Relaxed structures from a DFT study of the ligand transfer F* + SiBr4 → Br* + SiFBr3, which hands Br to a top Ga atom (originally bonded to 3 F and 2 O) on fluorinated β-Ga2O3(010), with 11.6 F per nm²

They can include metastable forms and reference structures, such as a clean host or a free molecule. Learned potentials proposed many of the starting structures, and made any amorphous part.

A slab (Br4F32Ga48O56Si), relaxed in r2SCAN+rVV10 with the first 48 atoms held:
141
Lattice="11.595 0 0 -2.9132 11.8541 0 0 0 27.5" pbc="T T F"
F 0.421 1.846 6.002
F 6.207 1.847 6.006
F 2.45 10.017 6.001
F 8.243 10.016 6
F 1.438 5.93 6.186
F 7.235 5.929 6.186
F 4.337 5.929 6.371
F 10.134 5.93 6.371
Ga 0.072 5.023 7.224
Ga 5.868 5.022 7.224
Ga 2.802 6.839 7.224
Ga 8.6 6.838 7.224
F 1.545 0.019 7.572
F 7.342 0.02 7.572
Ga 1.18 1.976 7.566
Ga 6.975 1.976 7.567
O 1.456 3.825 7.609
F 4.438 3.794 7.647
O 7.253 3.825 7.608
F 10.237 3.793 7.646
O 1.418 8.035 7.608
O 7.216 8.034 7.609
F -1.565 8.067 7.646
F 4.232 8.066 7.645
Ga 1.692 9.885 7.566
Ga 7.489 9.884 7.566
F 1.327 11.842 7.574
F 7.126 11.844 7.573
O 0.003 5.939 8.832
O 2.871 5.923 8.832
O 5.801 5.938 8.832
O 8.669 5.922 8.832
O 2.711 2.022 8.922
O 8.508 2.022 8.923
Ga 2.882 4.02 8.894
Ga 8.68 4.019 8.893
Ga -0.009 7.841 8.893
Ga 5.79 7.84 8.894
O 0.161 9.838 8.921
O 5.959 9.839 8.92
Ga 4.268 1.071 9.055
Ga 10.066 1.071 9.054
O 0.104 1.823 9.086
O 5.9 1.823 9.087
O 2.77 10.037 9.085
O 8.567 10.038 9.085
Ga -1.396 10.79 9.053
Ga 4.402 10.79 9.053
Ga -0.034 4.842 10.313
Ga 5.763 4.85 10.325
Ga 2.906 7.013 10.319
Ga 8.713 7.011 10.321
O 4.158 3.971 10.381
O 9.954 3.967 10.372
O -1.284 7.903 10.373
O 4.516 7.886 10.374
O 1.542 3.848 10.469
O 7.332 3.844 10.47
O 1.34 8.023 10.47
O 7.135 8.005 10.467
O 4.267 0.077 10.61
O 10.064 0.059 10.587
Ga 1.346 1.86 10.56
Ga 7.13 1.853 10.567
Ga 1.531 10.018 10.566
Ga 7.33 10.002 10.558
O -1.389 11.803 10.582
O 4.41 11.798 10.586
O 0.058 5.886 11.838
Ga 2.993 4.077 11.9
Ga 8.77 4.071 11.884
O 5.855 5.851 11.88
O 2.808 5.993 11.862
O 8.603 5.984 11.858
Ga -0.106 7.801 11.889
Ga 5.7 7.77 11.883
O 2.796 2.084 12
O 8.587 2.083 11.983
O 0.088 9.789 11.989
O 5.889 9.769 11.978
Ga 10.162 1.082 12.126
O 0.172 1.962 12.075
O 5.967 1.958 12.093
O 2.693 9.93 12.088
O 8.509 9.889 12.071
Ga -1.488 10.78 12.119
Ga 4.318 10.773 12.126
Ga 4.365 1.07 12.188
O 4.462 7.755 13.348
O 4.176 4.136 13.43
O 10.011 4.113 13.354
Ga 5.832 4.835 13.419
Ga 0.033 4.879 13.362
Ga 2.823 7.031 13.376
Ga 8.616 6.981 13.398
O -1.346 7.73 13.369
O 1.585 3.926 13.487
O 7.407 3.908 13.54
O 7.066 7.94 13.521
O 1.259 7.955 13.518
Ga 7.236 9.942 13.547
O 1.462 0.009 13.61
Ga 1.452 1.906 13.553
Ga 7.256 1.897 13.566
Ga 1.439 9.983 13.592
O 4.385 11.85 13.616
O 7.228 11.844 13.613
O 4.335 0.037 13.729
F -0.096 2.144 14.799
F 5.744 2.125 14.813
O 8.687 2.106 14.848
O -0.001 9.741 14.84
F 3.01 9.67 14.756
F 8.787 9.701 14.805
O 2.864 2.15 14.862
Ga 8.95 3.949 14.879
Ga 2.975 4.007 14.894
F 0.117 5.936 14.857
F 8.591 5.908 14.889
F 2.854 5.969 14.889
F 5.905 5.951 14.887
Ga -0.256 7.9 14.875
Ga 5.534 7.896 14.866
O 5.836 9.734 14.851
Ga 10.072 0.905 15.223
Ga -1.395 10.936 15.21
Ga 4.456 10.92 15.221
Ga 4.266 0.988 15.369
F 3.024 11.742 16.098
F 8.666 11.852 16.071
F 4.297 4.123 16.329
F -0.122 11.835 16.262
F 5.841 11.843 16.264
F 9.768 4.094 16.421
F 4.726 7.781 16.414
F -0.953 7.723 16.466
Br 1.634 4.222 17.09
Br 4.616 1.765 17.819
Si 3.741 3.904 18.047
Br 5.144 5.487 18.628
Br 2.85 3.465 20.086

A slab (Br4F32Ga48O56Si), relaxed in r2SCAN+rVV10 with the first 48 atoms held:
141
Lattice="11.595 0 0 -2.9132 11.8541 0 0 0 27.5" pbc="T T F"
F 0.421 1.846 6.002
F 6.207 1.847 6.006
F 2.45 10.017 6.001
F 8.243 10.016 6
F 1.438 5.93 6.186
F 7.235 5.929 6.186
F 4.337 5.929 6.371
F 10.134 5.93 6.371
Ga 0.072 5.023 7.224
Ga 5.868 5.022 7.224
Ga 2.802 6.839 7.224
Ga 8.6 6.838 7.224
F 1.545 0.019 7.572
F 7.342 0.02 7.572
Ga 1.18 1.976 7.566
Ga 6.975 1.976 7.567
O 1.456 3.825 7.609
F 4.438 3.794 7.647
O 7.253 3.825 7.608
F 10.237 3.793 7.646
O 1.418 8.035 7.608
O 7.216 8.034 7.609
F -1.565 8.067 7.646
F 4.232 8.066 7.645
Ga 1.692 9.885 7.566
Ga 7.489 9.884 7.566
F 1.327 11.842 7.574
F 7.126 11.844 7.573
O 0.003 5.939 8.832
O 2.871 5.923 8.832
O 5.801 5.938 8.832
O 8.669 5.922 8.832
O 2.711 2.022 8.922
O 8.508 2.022 8.923
Ga 2.882 4.02 8.894
Ga 8.68 4.019 8.893
Ga -0.009 7.841 8.893
Ga 5.79 7.84 8.894
O 0.161 9.838 8.921
O 5.959 9.839 8.92
Ga 4.268 1.071 9.055
Ga 10.066 1.071 9.054
O 0.104 1.823 9.086
O 5.9 1.823 9.087
O 2.77 10.037 9.085
O 8.567 10.038 9.085
Ga -1.396 10.79 9.053
Ga 4.402 10.79 9.053
Ga -0.032 4.846 10.319
Ga 5.76 4.85 10.323
Ga 2.908 7.013 10.319
Ga 8.704 7.008 10.326
O 4.157 3.966 10.375
O 9.954 3.971 10.376
O -1.287 7.89 10.367
O 4.513 7.892 10.371
O 1.537 3.841 10.472
O 7.335 3.852 10.47
O 1.334 8.013 10.468
O 7.134 8.016 10.471
O 4.264 0.059 10.585
O 10.059 0.063 10.587
Ga 1.342 1.848 10.566
Ga 7.14 1.859 10.56
Ga 1.529 10.003 10.56
Ga 7.336 10.006 10.565
O -1.394 11.79 10.603
O 4.405 11.801 10.587
Ga 2.984 4.068 11.893
Ga 8.778 4.086 11.891
O 0.068 5.867 11.859
O 5.859 5.876 11.863
O 2.81 5.982 11.854
O 8.6 5.997 11.873
Ga -0.117 7.784 11.882
Ga 5.689 7.789 11.887
O 2.789 2.076 11.99
O 8.587 2.091 11.984
O 0.08 9.781 11.988
O 5.879 9.779 11.984
Ga 4.363 1.08 12.124
Ga 10.157 1.084 12.128
O 0.178 1.943 12.09
O 5.965 1.964 12.077
O 2.701 9.897 12.076
O 8.498 9.908 12.088
Ga 4.304 10.778 12.128
Ga -1.491 10.788 12.17
O 4.223 4.12 13.373
O 10.015 4.12 13.371
Ga 0.059 4.854 13.389
Ga 5.854 4.873 13.399
Ga 2.815 6.999 13.379
Ga 8.62 7.014 13.413
O -1.339 7.743 13.35
O 4.443 7.755 13.354
O 1.616 3.908 13.529
O 7.401 3.908 13.526
O 1.26 7.946 13.512
O 7.051 7.953 13.538
O 7.252 0.016 13.617
O 10.101 0.005 13.62
Ga 1.446 1.891 13.58
Ga 7.243 1.917 13.552
Ga 1.415 9.945 13.555
Ga 7.216 9.956 13.563
O 1.417 11.847 13.614
O -1.457 11.841 13.695
O 2.879 2.117 14.842
F 5.69 2.149 14.817
F -0.123 2.169 14.793
F 2.977 9.72 14.8
F 8.735 9.747 14.816
O 8.657 2.12 14.853
Ga 3.132 3.965 14.88
Ga 8.932 3.965 14.882
F 0.098 5.928 14.884
F 2.781 5.932 14.87
F 8.522 5.892 14.863
F 5.857 5.952 14.888
Ga -0.243 7.881 14.876
Ga 5.509 7.91 14.876
O -0.003 9.73 14.854
O 5.788 9.754 14.853
Ga 4.269 0.92 15.211
Ga 10.04 0.926 15.224
Ga 4.405 10.955 15.225
Ga -1.391 10.898 15.326
F 5.808 0.002 16.082
F 11.516 0.067 16.105
F -1.437 7.661 16.174
F 2.97 0.022 16.264
F 8.665 0.012 16.269
F 4.691 7.781 16.422
F 3.811 4.128 16.48
F 9.655 4.114 16.47
Br 1.436 7.963 17.222
Br -1.661 10.007 17.952
Si -0.313 8.3 18.566
Br -1.437 6.493 18.968
Br 0.581 9.029 20.437

A slab (Br4F32Ga48O56Si), relaxed in r2SCAN+rVV10 with the first 48 atoms held:
141
Lattice="11.595 0 0 -2.9132 11.8541 0 0 0 27.5" pbc="T T F"
F 0.421 1.846 6.002
F 6.207 1.847 6.006
F 2.45 10.017 6.001
F 8.243 10.016 6
F 1.438 5.93 6.186
F 7.235 5.929 6.186
F 4.337 5.929 6.371
F 10.134 5.93 6.371
Ga 0.072 5.023 7.224
Ga 5.868 5.022 7.224
Ga 2.802 6.839 7.224
Ga 8.6 6.838 7.224
F 1.545 0.019 7.572
F 7.342 0.02 7.572
Ga 1.18 1.976 7.566
Ga 6.975 1.976 7.567
O 1.456 3.825 7.609
F 4.438 3.794 7.647
O 7.253 3.825 7.608
F 10.237 3.793 7.646
O 1.418 8.035 7.608
O 7.216 8.034 7.609
F -1.565 8.067 7.646
F 4.232 8.066 7.645
Ga 1.692 9.885 7.566
Ga 7.489 9.884 7.566
F 1.327 11.842 7.574
F 7.126 11.844 7.573
O 0.003 5.939 8.832
O 2.871 5.923 8.832
O 5.801 5.938 8.832
O 8.669 5.922 8.832
O 2.711 2.022 8.922
O 8.508 2.022 8.923
Ga 2.882 4.02 8.894
Ga 8.68 4.019 8.893
Ga -0.009 7.841 8.893
Ga 5.79 7.84 8.894
O 0.161 9.838 8.921
O 5.959 9.839 8.92
Ga 4.268 1.071 9.055
Ga 10.066 1.071 9.054
O 0.104 1.823 9.086
O 5.9 1.823 9.087
O 2.77 10.037 9.085
O 8.567 10.038 9.085
Ga -1.396 10.79 9.053
Ga 4.402 10.79 9.053
Ga -0.032 4.846 10.318
Ga 5.761 4.851 10.324
Ga 2.907 7.012 10.322
Ga 8.704 7.012 10.321
O 4.157 3.967 10.376
O 9.956 3.97 10.373
O -1.287 7.893 10.37
O 4.512 7.892 10.371
O 1.537 3.841 10.472
O 7.335 3.852 10.468
O 1.333 8.013 10.47
O 7.134 8.018 10.471
O 4.264 0.058 10.584
O 10.059 0.062 10.587
Ga 1.345 1.846 10.565
Ga 7.14 1.859 10.558
Ga 1.53 10.002 10.561
Ga 7.336 10.006 10.567
O -1.393 11.787 10.605
O 4.405 11.801 10.586
Ga 2.984 4.067 11.894
Ga 8.78 4.085 11.887
O 0.066 5.869 11.857
O 5.861 5.879 11.862
O 2.809 5.983 11.858
O 8.601 5.996 11.864
Ga -0.118 7.783 11.885
Ga 5.684 7.792 11.888
O 2.792 2.072 11.987
O 8.589 2.091 11.98
O 0.08 9.778 11.994
O 5.879 9.779 11.985
Ga 4.367 1.079 12.122
Ga 10.158 1.083 12.127
O 0.182 1.938 12.088
O 5.967 1.967 12.075
O 2.701 9.896 12.076
O 8.499 9.909 12.094
Ga 4.304 10.778 12.128
Ga -1.488 10.788 12.175
O 4.228 4.119 13.371
O 10.017 4.123 13.363
Ga 0.066 4.844 13.381
Ga 5.856 4.875 13.399
Ga 2.813 6.993 13.389
Ga 8.608 7.007 13.4
O -1.352 7.746 13.358
O 4.441 7.753 13.358
Ga 7.249 1.921 13.547
O 1.627 3.904 13.518
O 7.409 3.919 13.524
O 1.259 7.945 13.524
O 7.049 7.955 13.536
O 7.256 0.02 13.613
O 10.101 0.006 13.619
Ga 1.45 1.888 13.58
Ga 1.418 9.944 13.56
Ga 7.221 9.958 13.569
O 1.422 11.847 13.613
O -1.454 11.836 13.706
O 2.884 2.116 14.84
O 8.657 2.127 14.846
F -0.119 2.181 14.777
F 5.7 2.157 14.812
F 2.99 9.726 14.785
F 8.747 9.734 14.836
Ga 3.14 3.962 14.88
Ga 8.94 3.973 14.88
F 0.136 5.922 14.859
F 2.797 5.926 14.882
F 8.554 5.914 14.874
F 5.871 5.956 14.887
Ga -0.26 7.876 14.871
Ga 5.509 7.912 14.876
O 0.005 9.723 14.864
O 5.795 9.755 14.857
Ga 4.285 0.93 15.205
Ga 10.036 0.939 15.22
Ga 4.414 10.962 15.223
Ga -1.379 10.902 15.342
F 5.818 0.007 16.078
F 11.489 0.082 16.09
F 3.004 0.024 16.262
F 8.66 0.019 16.267
F -1.157 7.581 16.344
F 4.705 7.782 16.429
F 3.85 4.101 16.472
F 9.682 4.1 16.456
Br 1.745 8.572 17.556
Br -1.683 10.062 17.891
Si 0.332 9.653 18.829
Br 1.2 11.574 19.404
Br -0.156 8.463 20.592

A slab (BrF31Ga48O56), relaxed in r2SCAN+rVV10 with the first 48 atoms held:
136
Lattice="11.595 0 0 -2.9132 11.8541 0 0 0 27.5" pbc="T T F"
F 0.421 1.846 6.002
F 6.207 1.847 6.006
F 2.45 10.017 6.001
F 8.243 10.016 6
F 1.438 5.93 6.186
F 7.235 5.929 6.186
F 4.337 5.929 6.371
F 10.134 5.93 6.371
Ga 0.072 5.023 7.224
Ga 5.868 5.022 7.224
Ga 2.802 6.839 7.224
Ga 8.6 6.838 7.224
F 1.545 0.019 7.572
F 7.342 0.02 7.572
Ga 1.18 1.976 7.566
Ga 6.975 1.976 7.567
O 1.456 3.825 7.609
F 4.438 3.794 7.647
O 7.253 3.825 7.608
F 10.237 3.793 7.646
O 1.418 8.035 7.608
O 7.216 8.034 7.609
F -1.565 8.067 7.646
F 4.232 8.066 7.645
Ga 1.692 9.885 7.566
Ga 7.489 9.884 7.566
F 1.327 11.842 7.574
F 7.126 11.844 7.573
O 0.003 5.939 8.832
O 2.871 5.923 8.832
O 5.801 5.938 8.832
O 8.669 5.922 8.832
O 2.711 2.022 8.922
O 8.508 2.022 8.923
Ga 2.882 4.02 8.894
Ga 8.68 4.019 8.893
Ga -0.009 7.841 8.893
Ga 5.79 7.84 8.894
O 0.161 9.838 8.921
O 5.959 9.839 8.92
Ga 4.268 1.071 9.055
Ga 10.066 1.071 9.054
O 0.104 1.823 9.086
O 5.9 1.823 9.087
O 2.77 10.037 9.085
O 8.567 10.038 9.085
Ga -1.396 10.79 9.053
Ga 4.402 10.79 9.053
Ga 5.763 4.849 10.322
Ga -0.033 4.853 10.325
Ga 2.906 7.009 10.325
Ga 8.706 7.011 10.321
O 4.158 3.969 10.374
O 9.957 3.972 10.374
O -1.284 7.892 10.374
O 4.512 7.889 10.373
O 1.538 3.848 10.472
O 7.336 3.849 10.469
O 1.335 8.013 10.471
O 7.133 8.011 10.469
O 4.266 0.066 10.595
O 10.062 0.058 10.585
Ga 1.343 1.854 10.561
Ga 7.138 1.859 10.56
Ga 1.53 10.007 10.561
Ga 7.331 10.001 10.56
O -1.393 11.794 10.594
O 4.407 11.802 10.585
Ga 2.986 4.073 11.891
Ga 8.786 4.08 11.891
O 0.067 5.874 11.867
O 5.861 5.869 11.864
O 2.807 5.987 11.867
O 8.608 5.991 11.864
Ga -0.112 7.788 11.892
Ga 5.682 7.781 11.89
O 2.788 2.079 11.982
O 8.591 2.088 11.979
O 0.086 9.781 11.982
O 5.878 9.772 11.978
Ga 4.363 1.084 12.143
Ga 10.16 1.08 12.126
O 0.173 1.953 12.079
O 5.97 1.964 12.084
O 2.701 9.907 12.078
O 8.5 9.896 12.083
Ga -1.489 10.776 12.142
Ga 4.309 10.781 12.126
O 4.224 4.106 13.367
O 10.024 4.116 13.368
Ga 0.061 4.866 13.403
Ga 5.855 4.859 13.398
Ga 2.812 6.995 13.404
Ga 8.613 7.002 13.397
O 4.444 7.745 13.367
O -1.351 7.754 13.368
O 1.612 3.905 13.535
O 7.417 3.915 13.526
O 7.052 7.945 13.527
O 1.261 7.955 13.535
O 7.272 0.012 13.613
Ga 1.441 1.9 13.562
Ga 7.258 1.912 13.551
Ga 7.212 9.948 13.551
Ga 1.434 9.96 13.563
O 7.199 11.848 13.613
O 4.347 0.012 13.651
O -1.472 11.849 13.65
F -0.108 2.135 14.804
O 2.88 2.086 14.822
O 8.665 2.117 14.843
F 5.708 2.168 14.825
F 2.981 9.726 14.801
O 5.804 9.744 14.844
F 8.76 9.691 14.824
O -0.007 9.774 14.822
Ga 3.135 3.942 14.877
Ga 8.943 3.964 14.883
F 2.786 5.907 14.881
F 5.886 5.939 14.88
F 8.582 5.922 14.88
F 0.087 5.954 14.881
Ga -0.263 7.918 14.878
Ga 5.525 7.897 14.883
Ga 10.035 0.914 15.225
Ga 4.437 10.947 15.225
Ga 4.32 0.947 15.257
Ga -1.446 10.914 15.256
F 5.927 0.018 16.088
F 8.552 11.84 16.086
F 8.696 0.003 16.27
F 9.699 4.097 16.449
F 4.765 7.765 16.447
F 3.883 4.054 16.45
F -1.007 7.805 16.452
Br 2.899 0.002 17.045
